Relaxed structures from a DFT study of these cases:
- an O vacancy near the interface of amorphous SiO2 on amorphous InGaZnO4 (model 2)
- an O vacancy with added 2 F near the interface of amorphous SiO2 on amorphous InGaZnO4 (model 2)

They can include metastable forms and reference structures, such as a clean host or a free molecule. Learned potentials proposed many of the starting structures, and made any amorphous part.

A periodic cell (F2Ga20In20O149Si35Zn20), relaxed in HSE06:
246
Lattice="11 0 0 0 11 0 0 0 26.7144" pbc="T T T"
O 6.945 1.421 0.122
In 8.345 5.701 0.062
In 10.988 9.047 0.072
O 3.522 9.066 0.12
Zn 9.011 1.157 0.206
O 7.224 3.912 0.544
Zn 10.705 3.521 0.625
O 6.733 6.885 0.746
Zn 5.872 0.119 0.936
O 6.801 9.451 0.908
O 9.742 10.56 0.979
Ga 2.542 10.536 1.109
Zn 2.673 7.576 1.222
O 9.769 7.863 1.34
O 9.493 2.398 1.747
Zn 2.335 2.582 1.736
O 3.979 6.274 1.711
O 4.229 0.028 1.801
O 1.46 9.184 1.809
O 0.981 4.079 2.033
O 9.06 5.335 2.065
O 1.633 0.866 2.157
Zn 10.717 6.555 2.341
In 8.501 9.244 2.264
Zn 10.555 0.757 2.431
In 7.901 3.433 2.601
In 5.742 6.667 2.598
O 1.504 6.844 2.937
O 3.515 3.36 2.975
In 2.863 5.28 3.203
O 6.603 2.028 3.393
O 7.472 7.651 3.453
Ga 4.559 10.278 3.482
O 8.928 10.823 3.534
O 6.762 5.081 3.642
Ga 1.64 8.599 3.636
O 3.534 8.773 3.729
In 0.089 3.634 3.841
Ga 8.498 5.992 3.807
O 6.355 10.203 3.774
Zn 4.802 2.412 4.026
O 0.153 1.655 4.225
Zn 1.909 0.834 4.27
Ga 7.358 0.674 4.426
O 9.154 4.059 4.379
O 4.447 6.276 4.423
O 10.079 6.706 4.41
O 3.858 0.635 4.513
O 0.922 10.017 4.617
Zn 10.087 0.11 5.143
O 1.549 4.665 5.087
Zn 6.886 8.692 5.119
Ga 5.74 5.153 5.327
Ga 3.717 7.729 5.464
O 1.788 7.793 5.543
O 8.619 1.344 5.648
O 4.564 3.675 5.591
O 5.031 9.019 5.975
Ga 2.772 3.642 6.142
In 0.251 6.361 6.112
O 6.638 6.726 6.132
O 8.311 9.572 6.108
O 6.166 0.968 6.256
O 2.344 1.836 6.272
In 9.015 3.244 6.391
O 7.05 4.225 6.399
In 4.312 0.07 6.529
Ga 1.099 9.499 6.465
O 0.002 10.991 6.916
O 3.95 6.7 7.044
O 9.552 5.312 7.083
Zn 7.856 0.387 7.29
Zn 6.159 2.696 7.274
Ga 7.74 5.795 7.311
O 2.699 9.892 7.275
Ga 0.884 1.51 7.408
O 10.861 3.027 7.382
O 10.875 8.342 7.445
Zn 5.558 7.744 7.495
Ga 9.053 8.842 7.58
O 2.809 4.135 7.899
O 8.045 2.278 8.134
O 1.048 6.108 8.169
O 8.224 7.39 8.331
Ga 2.951 5.97 8.374
O 4.407 0.617 8.602
Zn 10.926 4.538 8.602
O 8.37 10.116 8.79
Zn 3.321 2.527 8.888
O 5.394 3.076 9.001
O 1.642 1.477 9.086
O 7.17 5.267 9.05
O 5.426 8.745 9.055
Ga 0.645 7.824 9.231
In 3.552 9.701 9.18
O 2.551 7.747 9.562
Ga 8.596 2.697 9.815
O 4.142 5.761 9.824
Ga 8.69 6.188 9.809
Ga 5.638 4.664 9.903
Zn 9.811 10.581 10.043
O 9.481 4.392 10.128
O 0.47 9.565 10.064
O 9.954 1.513 10.182
O 10.308 7.071 10.232
In 7.027 8.98 10.299
In 5.287 1.359 10.405
Ga 0.682 1.99 10.539
O 3.705 2.64 10.865
O 1.046 3.783 10.91
O 7.348 2.148 11.102
O 3.467 10.539 11.067
Ga 3.669 7.065 11.161
O 7.859 7.15 11.159
O 6.083 10.646 11.292
O 8.704 9.743 11.537
Ga 2.743 3.886 11.706
O 5.934 4.751 11.72
In 1.553 10.095 11.749
Zn 10.58 4.674 11.918
O 5.271 7.862 11.879
O 0.91 1.085 12.11
In 9.654 7.949 12.227
O 2.985 5.659 12.274
O 2.681 8.242 12.308
In 7.597 0.396 12.455
Zn 6.902 3.388 12.667
In 6.683 6.419 12.742
O 10.771 6.31 12.838
In 4.368 9.624 12.766
Zn 1.444 7.047 13.231
O 0.292 9.049 13.311
O 6.167 1.84 13.5
O 2.607 3.402 13.479
O 8.079 4.708 13.532
O 10.338 3.436 13.615
O 8.181 7.562 13.804
O 2.42 10.487 13.796
O 8.945 0.693 13.871
In 0.957 2.093 13.892
O 5.597 10.475 14.159
In 3.45 5.079 14.298
O 5.292 6.172 14.364
Si 1.122 9.851 14.486
Si 9.161 4.056 14.57
Si 5.604 0.976 14.758
O 0.143 0.05 15.005
O 2.192 6.502 15.171
Si 9.506 10.964 15.16
O 4.153 1.5 15.263
Si 8.187 8.076 15.334
O 8.967 9.471 15.346
O 8.286 2.993 15.429
O 4.073 8.228 15.489
Si 5.319 7.2 15.648
O 1.629 2.388 15.751
O 9.837 4.964 15.752
O 6.625 8.09 15.761
O 1.464 8.917 15.75
O 6.587 1.119 16.05
Si 2.594 7.817 16.056
Si 3.151 2.37 16.158
O 3.828 3.952 16.169
O 9.168 0.765 16.515
Si 7.965 1.835 16.499
O 8.896 7.206 16.476
O 5.065 6.162 16.863
Si 9.348 5.786 17.056
Si 4.594 4.733 17.422
O 3.175 1.95 17.708
O 2.757 7.758 17.658
O 8.135 5.059 17.84
O 5.829 3.862 17.901
O 7.921 2.423 18.003
O 10.481 6.067 18.173
F 5.192 8.384 18.309
O 0.789 0.757 18.381
Si 7.331 3.83 18.505
O 3.584 4.961 18.631
Si 2 1.791 18.799
Si 3.724 8.241 18.873
O 1.372 3.211 19.243
O 9.882 9.738 19.228
O 3.403 9.687 19.458
Si 10.947 10.951 19.52
Si 10.771 6.414 19.721
F 1.121 7.219 19.746
O 2.803 1.171 20.061
O 7.321 3.915 20.112
Si 3.737 5.553 20.14
O 3.696 7.159 20.055
O 10.1 1.066 20.357
O 9.708 7.406 20.429
O 10.99 5.037 20.54
O 1.091 10.266 20.455
Si 2.654 10.633 20.52
Si 9.322 8.97 20.584
Si 1.229 3.989 20.655
O 5.171 5.224 20.745
O 2.556 4.866 20.985
O 7.739 9.046 20.957
Si 6.443 4.472 21.359
O 7.87 0.529 21.836
Si 9.492 0.548 21.771
O 1.051 2.87 21.801
O 9.905 9.936 21.806
O 3.204 10.533 22.008
O 5.868 3.253 22.247
O 7.302 5.498 22.234
Si 7.287 10.033 22.193
O 5.691 9.94 22.269
O 10.101 1.486 22.926
Si 4.441 10.632 23.015
Si 0.496 2.273 23.184
O 4.905 1.119 23.411
O 9.582 5 23.404
O 8.787 7.409 23.362
Si 8.222 5.889 23.505
Si 5.312 2.654 23.617
O 7.876 9.753 23.685
O 1.421 1.25 24.046
O 3.953 3.381 24.177
O 0.441 3.496 24.215
O 0.912 6.014 24.285
Si 8.872 8.666 24.379
O 3.962 9.903 24.358
Si 10.746 4.905 24.494
O 6.461 2.849 24.752
O 3.195 7.369 24.777
O 10.31 9.152 24.846
O 7.51 5.644 24.902
Si 2.042 6.394 25.378
Si 4.008 8.652 25.362
O 5.577 8.273 25.472
Si 1.217 1.296 25.667
Si 3.461 3.549 25.705
O 8.158 8.189 25.78
O 2.762 4.989 25.892
O 10.199 4.91 26.039
O 10.793 1.849 26.189
O 2.375 2.405 26.258
O 1.548 10.839 26.268
Si 6.349 2.889 26.37
O 1.306 7.163 26.588
Si 6.748 8.225 26.55
O 4.751 3.189 26.657
